Relaxed structures from a DFT study of the aqueous equilibrium [Cu(H2O)4]⁺ + H2NSO3⁻ ⇌ [Cu(H2NSO3)(H2O)3] + H2O; ligand, in any protonation state: sulfamate

They can include metastable forms and fragments. Learned potentials proposed many of the starting structures.

A dissolved species (1 Cu, 8 H, 1 N, 6 O and 1 S atoms, singlet), relaxed in B3LYP-D4 in a continuum of water:
17
pbc="F F F"
Cu -0.599 0.613 -0.501
O 1.876 -1.639 -0.178
S 0.674 -2.104 0.509
N -0.605 -1.417 -0.416
O 0.483 -1.524 1.835
O 0.502 -3.547 0.472
H -0.556 -1.805 -1.365
H -1.495 -1.737 -0.014
O -1.495 2.32 -1.184
O -0.337 1.149 1.734
O 1.629 1.043 -0.9
H -0.04 0.253 1.996
H -1.885 2.254 -2.07
H -0.888 3.077 -1.231
H -1.192 1.269 2.176
H 1.981 1.644 -0.226
H 1.947 0.153 -0.638

A dissolved species (1 Cu, 6 H, 1 N, 5 O and 1 S atoms, singlet), relaxed in B3LYP-D4 in a continuum of water:
14
pbc="F F F"
Cu 0.979 0.264 0.226
O -3.219 -0.151 1.326
S -2.146 0.118 0.382
N -0.668 -0.027 1.279
O -2.103 1.482 -0.115
O -2.006 -0.905 -0.652
H -0.642 -0.966 1.698
H -0.709 0.637 2.062
O 0.465 -0.478 -1.858
O 2.824 0.858 -0.196
H 0.957 -1.278 -2.098
H -0.448 -0.781 -1.667
H 3.253 0.379 -0.924
H 3.463 0.849 0.535

A dissolved species (1 Cu, 4 H, 1 N, 4 O and 1 S atoms, singlet), relaxed in B3LYP-D4 in a continuum of water:
11
pbc="F F F"
Cu 0.697 0.816 -0.301
O -1.501 -2.526 1.291
S -1.378 -1.358 0.432
N 0.243 -0.762 0.707
O -2.21 -0.234 0.825
O -1.379 -1.656 -0.99
H 0.343 -0.573 1.713
H 0.901 -1.522 0.491
O 1.105 2.4 -1.309
H 1.707 2.275 -2.064
H 1.472 3.141 -0.797

A dissolved species (1 Cu, 8 H, 1 N, 6 O and 1 S atoms, singlet), relaxed in B3LYP-D4 in a continuum of water:
17
pbc="F F F"
Cu -0.53 0.659 -0.451
O 0.407 -1.635 1.82
S 0.708 -2.106 0.471
N -0.518 -1.374 -0.49
O 0.573 -3.545 0.312
O 1.945 -1.567 -0.087
H -0.4 -1.696 -1.457
H -1.427 -1.73 -0.171
O -1.343 2.401 -1.146
O -0.304 1.067 1.808
O 1.709 1.135 -0.753
H -0.062 0.147 2.046
H -1.239 3.148 -0.534
H -2.293 2.366 -1.342
H -1.163 1.219 2.232
H 2.017 0.222 -0.572
H 1.919 1.289 -1.687

A dissolved species with 12 outer waters (1 Cu, 32 H, 1 N, 18 O and 1 S atoms, singlet), relaxed in B3LYP-D4 in a continuum of water:
53
pbc="F F F"
Cu -0.202 1.018 -0.48
O 3.076 0.011 -0.48
S 2.165 -1.026 -0.017
N 0.728 -0.742 -0.851
O 1.806 -0.914 1.399
O 2.598 -2.387 -0.359
H 0.933 -0.785 -1.863
H 0.068 -1.519 -0.653
O -1.633 1.743 -1.919
O -1.135 1.635 1.354
O 1.554 2.5 -0.595
H -1.027 0.833 1.93
H -1.634 1.091 -2.669
H -1.188 2.558 -2.254
H -2.086 1.66 1.113
H 1.505 2.906 0.301
H 2.281 1.849 -0.566
O -0.685 -0.669 2.703
H 0.141 -0.881 2.221
H -0.382 -0.383 3.598
O -2.845 -1.366 1.033
H -3.108 -0.512 0.629
H -2.184 -1.123 1.714
O 0.917 3.318 1.941
H 0.035 2.887 1.834
H 0.754 4.205 2.294
O 0.857 -1.343 -3.735
H 0.891 -2.274 -3.403
H 1.498 -1.286 -4.459
O 0.91 -4.127 1.223
H 1.019 -5.064 1.001
H 1.605 -3.666 0.712
O 2.317 1.241 3.166
H 2.201 0.533 2.499
H 1.877 2.026 2.771
O 0.877 -3.726 -2.368
H 1.582 -3.447 -1.753
H 0.06 -3.564 -1.856
O 0.494 0.305 4.992
H 0.031 1.056 5.394
H 1.189 0.71 4.412
O 0.075 3.788 -2.577
H -0.129 4.688 -2.283
H 0.711 3.437 -1.913
O -3.511 1.225 0.014
H -4.387 1.635 -0.043
H -3.019 1.499 -0.795
O -1.09 -2.982 -0.387
H -1.771 -2.443 0.083
H -0.547 -3.415 0.308
O -1.623 -0.184 -3.801
H -1.836 0.078 -4.709
H -0.732 -0.608 -3.853

A dissolved species with 12 outer waters (1 Cu, 30 H, 1 N, 17 O and 1 S atoms, singlet), relaxed in B3LYP-D4 in a continuum of water:
50
pbc="F F F"
Cu -0.231 -0.414 0.788
O -4.498 -0.375 1.714
S -3.367 -0.296 0.806
N -1.956 -0.385 1.755
O -3.257 0.989 0.114
O -3.272 -1.441 -0.105
H -2.01 -1.239 2.346
H -1.932 0.439 2.388
O -0.698 -1.304 -1.231
O 1.678 -0.013 0.537
H -0.212 -2.164 -1.318
H -1.645 -1.51 -1.121
H 2.165 -0.583 -0.119
H 2.224 0.035 1.366
O -1.343 3.032 0.657
H -0.498 2.829 0.191
H -1.973 2.35 0.353
O -2.122 -3.921 0.621
H -2.562 -3.102 0.31
H -1.257 -3.909 0.183
O 2.92 4.317 -1.178
H 3.241 4.761 -0.377
H 3.721 3.955 -1.591
O -2.005 -2.923 3.2
H -1.97 -3.398 2.335
H -1.141 -3.082 3.609
O -2.764 1.551 -2.646
H -2.952 1.314 -1.718
H -1.805 1.369 -2.748
O 0.996 2.403 -0.673
H 1.406 1.644 -0.206
H 1.71 3.065 -0.828
O -1.551 2.111 3.232
H -0.682 2.034 3.653
H -1.373 2.524 2.35
O -0.005 0.868 -2.731
H 0.345 1.488 -2.046
H -0.249 0.058 -2.221
O 2.862 -1.517 -1.341
H 2.767 -1.017 -2.198
H 3.806 -1.714 -1.245
O 0.928 -3.459 -1.453
H 1.719 -2.872 -1.39
H 0.97 -4.025 -0.667
O 2.369 -0.167 -3.621
H 1.512 0.27 -3.377
H 2.982 0.562 -3.807
O 3.129 0.172 2.792
H 3.098 1.074 3.149
H 2.781 -0.384 3.506
